Relaxed structures: P42/mnm MgH2(110) on P-3m1 SnS2(0001)

5 cells of MgH2(110) on 8 of SnS2(0001), with [1-10] along [1-100]; the film is strained by +0.4% and −1.9% in the plane and +0.7% along its normal. The learned potential PET-MAD placed the film on the substrate, for up to three pairs of terminations. DFT then relaxed up to 6 Å on each side of the interface, with the rest of the substrate held and the rest of the film rigid, and the same atoms of each slab alone.

The interface (120 H, 60 Mg, 64 S and 32 Sn atoms), relaxed in r2SCAN+rVV10:
276
Lattice="0 6.3461 0 -14.6558 0 0 0 0 56" pbc="T T F"
S -12.822 1.06 7.498
S -9.158 1.06 7.498
S -5.494 1.06 7.498
S -1.83 1.06 7.498
S -14.654 4.234 7.498
S -10.99 4.234 7.498
S -7.326 4.234 7.498
S -3.662 4.234 7.498
Sn -14.654 0.003 8.962
Sn -10.99 0.003 8.962
Sn -7.326 0.003 8.962
Sn -3.662 0.003 8.962
Sn -12.822 3.176 8.962
Sn -9.158 3.176 8.962
Sn -5.494 3.176 8.962
Sn -1.83 3.176 8.962
S -10.992 2.118 10.425
S -7.328 2.118 10.425
S -3.664 2.118 10.425
S 0 2.118 10.425
S -12.824 5.291 10.425
S -9.16 5.291 10.425
S -5.496 5.291 10.425
S -1.832 5.291 10.425
S -12.824 1.058 13.422
S -9.16 1.058 13.422
S -5.496 1.058 13.422
S -1.832 1.058 13.422
S -10.992 4.231 13.422
S -7.328 4.231 13.422
S -3.664 4.231 13.422
S 0 4.231 13.422
Sn -10.992 0 14.886
Sn -7.328 0 14.886
Sn -3.664 0 14.886
Sn 0 0 14.886
Sn -12.824 3.173 14.886
Sn -9.16 3.173 14.886
Sn -5.496 3.173 14.886
Sn -1.832 3.173 14.886
S -10.992 2.115 16.35
S -7.328 2.115 16.35
S -3.664 2.115 16.35
S 0 2.115 16.35
S -12.824 5.288 16.35
S -9.16 5.288 16.35
S -5.496 5.288 16.35
S -1.832 5.288 16.35
S -12.824 1.058 19.351
S -9.16 1.058 19.351
S -5.496 1.058 19.351
S -1.832 1.058 19.351
S -10.992 4.231 19.351
S -7.328 4.231 19.351
S -3.664 4.231 19.351
S 0 4.231 19.351
Sn -10.992 0 20.814
Sn -7.328 0 20.814
Sn -3.664 0 20.814
Sn 0 0 20.814
Sn -12.824 3.173 20.814
Sn -9.16 3.173 20.814
Sn -5.496 3.173 20.814
Sn -1.832 3.173 20.814
S -10.992 2.115 22.278
S -7.328 2.115 22.278
S -3.664 2.115 22.278
S 0 2.115 22.278
S -12.824 5.288 22.278
S -9.16 5.288 22.278
S -5.496 5.288 22.278
S -1.832 5.288 22.278
S -12.801 1.195 25.192
S -9.155 1.193 25.224
S -5.508 1.196 25.192
S -1.827 1.189 25.168
S -14.642 4.265 25.209
S -3.666 4.266 25.211
S -10.977 4.292 25.257
S -7.331 4.293 25.257
Sn -14.653 0.09 26.593
Sn -10.991 0.101 26.647
Sn -7.317 0.102 26.646
Sn -3.655 0.091 26.594
Sn -12.823 3.268 26.724
Sn -5.485 3.269 26.724
Sn -1.826 3.266 26.7
Sn -9.154 3.271 26.754
S -12.854 5.433 28.096
S -9.154 5.431 28.134
S -5.454 5.435 28.096
S -1.825 5.425 28.069
S -11.002 2.174 28.189
S -7.306 2.175 28.189
S -3.644 2.159 28.153
S -0.008 2.158 28.153
H -3.305 4.305 30.137
H -0.302 4.313 30.133
H -12.004 4.119 30.211
H -6.253 4.098 30.217
H -9.129 3.691 30.328
H -10.546 0.019 31.081
H -7.712 0.016 31.078
H -4.744 6.338 31.15
H -1.802 0.011 31.171
Mg -1.803 4.383 31.244
H -13.517 6.34 31.153
H -1.802 2.413 31.292
Mg -4.748 4.346 31.294
Mg -13.512 4.35 31.289
Mg -3.271 1.208 31.449
Mg -0.333 1.21 31.446
H -13.524 2.394 31.401
H -4.734 2.391 31.413
Mg -10.589 4.319 31.353
Mg -7.67 4.316 31.355
Mg -12.06 1.171 31.503
Mg -6.2 1.17 31.504
Mg -9.13 1.357 31.46
H -10.678 2.4 31.653
H -7.582 2.398 31.658
H -3.26 4.424 32.617
H -0.343 4.421 32.615
H -12.07 4.508 32.649
H -9.13 4.502 32.654
H -6.19 4.509 32.651
H -9.13 1.101 33.339
H -3.261 1.147 33.327
H -0.342 1.149 33.325
H -12.081 1.084 33.364
H -6.179 1.081 33.365
H -13.524 3.109 34.545
H -10.597 3.115 34.545
H -7.662 3.115 34.545
H -4.736 3.109 34.545
Mg -3.265 4.367 34.544
Mg -0.338 4.367 34.543
Mg -13.531 1.184 34.616
Mg -10.595 1.188 34.605
Mg -7.665 1.188 34.604
Mg -4.729 1.183 34.617
Mg -1.802 1.183 34.606
H -1.802 3.107 34.554
Mg -12.064 4.383 34.563
Mg -9.13 4.383 34.575
Mg -6.195 4.383 34.565
H -13.54 5.612 34.614
H -10.596 5.615 34.627
H -7.664 5.615 34.627
H -4.719 5.612 34.616
H -1.801 5.613 34.594
H -12.061 1.187 35.826
H -9.13 1.187 35.826
H -6.199 1.187 35.826
H -3.267 1.187 35.826
H -0.336 1.187 35.826
H -12.061 4.36 36.512
H -9.13 4.36 36.512
H -6.199 4.36 36.512
H -3.267 4.36 36.512
H -0.336 4.36 36.512
Mg -12.061 1.187 37.759
Mg -9.13 1.187 37.759
Mg -6.198 1.187 37.759
Mg -3.267 1.187 37.759
Mg -0.336 1.187 37.759
H -13.526 2.43 37.758
H -10.595 2.43 37.758
H -7.664 2.43 37.758
H -4.733 2.43 37.758
H -1.802 2.43 37.758
Mg -13.526 4.36 37.759
Mg -10.595 4.36 37.759
Mg -7.664 4.36 37.759
Mg -4.733 4.36 37.759
Mg -1.802 4.36 37.759
H -13.526 6.289 37.759
H -10.595 6.289 37.759
H -7.664 6.289 37.759
H -4.733 6.289 37.759
H -1.802 6.289 37.759
H -12.061 4.36 39.005
H -9.13 4.36 39.005
H -6.199 4.36 39.005
H -3.267 4.36 39.005
H -0.336 4.36 39.005
H -12.061 1.187 39.692
H -9.13 1.187 39.692
H -6.199 1.187 39.692
H -3.267 1.187 39.692
H -0.336 1.187 39.692
Mg -13.526 1.187 40.938
Mg -10.595 1.187 40.938
Mg -7.664 1.187 40.938
Mg -4.733 1.187 40.938
Mg -1.802 1.187 40.938
H -13.526 3.116 40.938
H -10.595 3.116 40.938
H -7.664 3.116 40.938
H -4.733 3.116 40.938
H -1.802 3.116 40.938
Mg -12.061 4.36 40.938
Mg -9.13 4.36 40.938
Mg -6.198 4.36 40.938
Mg -3.267 4.36 40.938
Mg -0.336 4.36 40.938
H -13.526 5.604 40.938
H -10.595 5.604 40.938
H -7.664 5.604 40.938
H -4.733 5.604 40.938
H -1.802 5.604 40.938
H -12.061 1.187 42.185
H -9.13 1.187 42.185
H -6.199 1.187 42.185
H -3.267 1.187 42.185
H -0.336 1.187 42.185
H -12.061 4.36 42.872
H -9.13 4.36 42.872
H -6.199 4.36 42.872
H -3.267 4.36 42.872
H -0.336 4.36 42.872
H -13.526 2.435 44.1
H -10.594 2.435 44.1
H -7.663 2.435 44.1
H -4.732 2.435 44.1
H -1.801 2.435 44.1
Mg -13.527 4.354 44.061
Mg -10.595 4.354 44.061
Mg -7.664 4.354 44.061
Mg -4.733 4.354 44.061
Mg -1.802 4.354 44.061
H -13.526 6.273 44.093
H -10.595 6.273 44.093
H -7.663 6.273 44.093
H -4.732 6.273 44.093
H -1.801 6.273 44.093
Mg -12.059 1.181 44.17
Mg -9.128 1.181 44.17
Mg -6.197 1.181 44.17
Mg -3.266 1.181 44.17
Mg -0.334 1.181 44.17
H -12.059 4.359 45.305
H -9.128 4.359 45.305
H -6.197 4.359 45.305
H -3.266 4.359 45.305
H -0.335 4.359 45.305
H -12.061 1.179 46.09
H -9.13 1.179 46.09
H -6.198 1.179 46.09
H -3.267 1.179 46.09
H -0.336 1.179 46.09
Mg -12.057 4.352 47.149
Mg -9.126 4.352 47.149
Mg -6.195 4.352 47.149
Mg -3.263 4.352 47.149
Mg -0.332 4.352 47.149
H -13.523 3.157 47.378
H -10.592 3.157 47.378
H -7.661 3.157 47.378
H -4.73 3.157 47.378
H -1.799 3.157 47.378
H -13.524 5.543 47.397
H -10.592 5.543 47.397
H -7.661 5.543 47.397
H -4.73 5.543 47.397
H -1.799 5.543 47.397
Mg -13.519 1.178 47.506
Mg -10.587 1.178 47.506
Mg -7.656 1.178 47.506
Mg -4.725 1.178 47.506
Mg -1.794 1.178 47.506
H -12.052 1.181 48.62
H -9.121 1.181 48.62
H -6.189 1.181 48.62
H -3.258 1.181 48.62
H -0.327 1.181 48.62

The strained slab of P42/mnm MgH2(110) alone (120 H and 60 Mg atoms), relaxed in r2SCAN+rVV10:
180
Lattice="0 6.3461 0 -14.6558 0 0 0 0 32" pbc="T T F"
H -12.056 4.41 6.727
H -9.125 4.41 6.726
H -6.193 4.41 6.726
H -3.264 4.408 6.726
H -0.332 4.408 6.726
Mg -13.522 4.409 7.846
Mg -10.591 4.409 7.845
Mg -7.66 4.41 7.845
Mg -4.729 4.41 7.846
Mg -1.798 4.409 7.845
H -13.523 0.041 7.946
H -10.591 0.042 7.947
H -7.661 0.043 7.945
H -4.729 0.043 7.944
H -1.798 0.042 7.944
H -13.523 2.429 7.938
H -10.592 2.43 7.938
H -7.66 2.43 7.939
H -4.729 2.43 7.942
H -1.798 2.43 7.94
Mg -12.057 1.236 8.189
Mg -9.126 1.237 8.189
Mg -6.195 1.237 8.189
Mg -3.264 1.237 8.189
Mg -0.333 1.236 8.189
H -9.127 4.411 9.25
H -12.058 4.408 9.25
H -6.196 4.413 9.25
H -3.264 4.411 9.25
H -0.333 4.407 9.25
H -12.059 1.243 10.035
H -9.128 1.242 10.035
H -6.197 1.241 10.034
H -3.266 1.241 10.035
H -0.335 1.244 10.035
H -13.525 3.161 11.239
H -10.594 3.161 11.239
H -7.663 3.162 11.239
H -4.732 3.162 11.239
H -1.801 3.161 11.238
Mg -12.06 4.415 11.178
Mg -9.128 4.415 11.177
Mg -6.197 4.416 11.178
Mg -3.266 4.415 11.178
Mg -0.335 4.415 11.178
H -13.525 5.67 11.237
H -10.594 5.67 11.237
H -7.663 5.67 11.236
H -4.732 5.67 11.237
H -1.8 5.67 11.238
Mg -13.526 1.242 11.291
Mg -10.594 1.242 11.291
Mg -7.663 1.243 11.291
Mg -4.732 1.243 11.291
Mg -1.801 1.242 11.291
H -12.061 1.247 12.479
H -9.129 1.247 12.479
H -6.198 1.247 12.479
H -3.267 1.247 12.479
H -0.336 1.247 12.479
H -12.06 4.42 13.165
H -9.129 4.42 13.165
H -6.198 4.42 13.165
H -3.267 4.42 13.165
H -0.336 4.42 13.165
H -13.526 0.003 14.412
H -10.595 0.003 14.412
H -7.664 0.003 14.412
H -4.732 0.003 14.412
H -1.801 0.003 14.412
Mg -12.06 1.247 14.412
Mg -9.129 1.247 14.412
Mg -6.198 1.247 14.412
Mg -3.267 1.247 14.412
Mg -0.336 1.247 14.412
H -13.526 2.49 14.412
H -10.595 2.49 14.412
H -7.664 2.49 14.412
H -4.733 2.49 14.412
H -1.801 2.49 14.412
Mg -13.526 4.42 14.412
Mg -10.595 4.42 14.412
Mg -7.664 4.42 14.412
Mg -4.733 4.42 14.412
Mg -1.801 4.42 14.412
H -12.061 4.42 15.658
H -9.129 4.42 15.658
H -6.198 4.42 15.658
H -3.267 4.42 15.658
H -0.336 4.42 15.658
H -12.06 1.247 16.345
H -9.129 1.247 16.345
H -6.198 1.247 16.345
H -3.267 1.247 16.345
H -0.336 1.247 16.345
Mg -13.526 1.247 17.591
Mg -10.595 1.247 17.591
Mg -7.664 1.247 17.591
Mg -4.733 1.247 17.591
Mg -1.801 1.247 17.591
H -13.526 3.176 17.591
H -10.595 3.176 17.591
H -7.664 3.176 17.591
H -4.732 3.176 17.591
H -1.801 3.176 17.591
Mg -12.06 4.42 17.591
Mg -9.129 4.42 17.591
Mg -6.198 4.42 17.591
Mg -3.267 4.42 17.591
Mg -0.336 4.42 17.591
H -13.526 5.663 17.591
H -10.595 5.663 17.591
H -7.664 5.663 17.591
H -4.733 5.663 17.591
H -1.801 5.663 17.591
H -12.061 1.247 18.838
H -9.129 1.247 18.838
H -6.198 1.247 18.838
H -3.267 1.247 18.838
H -0.336 1.247 18.838
H -12.06 4.42 19.525
H -9.129 4.42 19.525
H -6.198 4.42 19.525
H -3.267 4.42 19.525
H -0.336 4.42 19.525
Mg -13.526 4.413 20.714
Mg -10.595 4.413 20.714
Mg -7.664 4.413 20.714
Mg -4.733 4.413 20.714
Mg -1.801 4.413 20.714
H -13.525 6.333 20.747
H -10.594 6.333 20.747
H -7.663 6.333 20.747
H -4.732 6.333 20.747
H -1.801 6.333 20.747
Mg -12.059 1.241 20.823
Mg -9.127 1.241 20.823
Mg -6.196 1.241 20.823
Mg -3.265 1.241 20.823
Mg -0.334 1.241 20.823
H -13.525 2.495 20.753
H -10.594 2.495 20.753
H -7.663 2.495 20.753
H -4.732 2.495 20.753
H -1.8 2.495 20.753
H -12.059 4.419 21.958
H -9.128 4.419 21.958
H -6.197 4.419 21.958
H -3.266 4.419 21.958
H -0.335 4.419 21.958
H -12.06 1.239 22.743
H -9.129 1.239 22.743
H -6.198 1.239 22.743
H -3.267 1.239 22.743
H -0.336 1.239 22.743
Mg -12.056 4.412 23.802
Mg -9.125 4.412 23.802
Mg -6.194 4.412 23.802
Mg -3.263 4.412 23.802
Mg -0.332 4.412 23.802
H -13.523 3.216 24.031
H -10.592 3.216 24.031
H -7.661 3.216 24.031
H -4.729 3.216 24.031
H -1.798 3.216 24.031
H -13.523 5.603 24.05
H -10.592 5.603 24.05
H -7.661 5.603 24.05
H -4.73 5.603 24.05
H -1.799 5.603 24.05
Mg -13.518 1.238 24.159
Mg -10.587 1.238 24.159
Mg -7.656 1.238 24.159
Mg -4.725 1.238 24.159
Mg -1.794 1.238 24.159
H -12.051 1.24 25.273
H -9.12 1.24 25.273
H -6.189 1.24 25.273
H -3.258 1.24 25.273
H -0.327 1.24 25.273
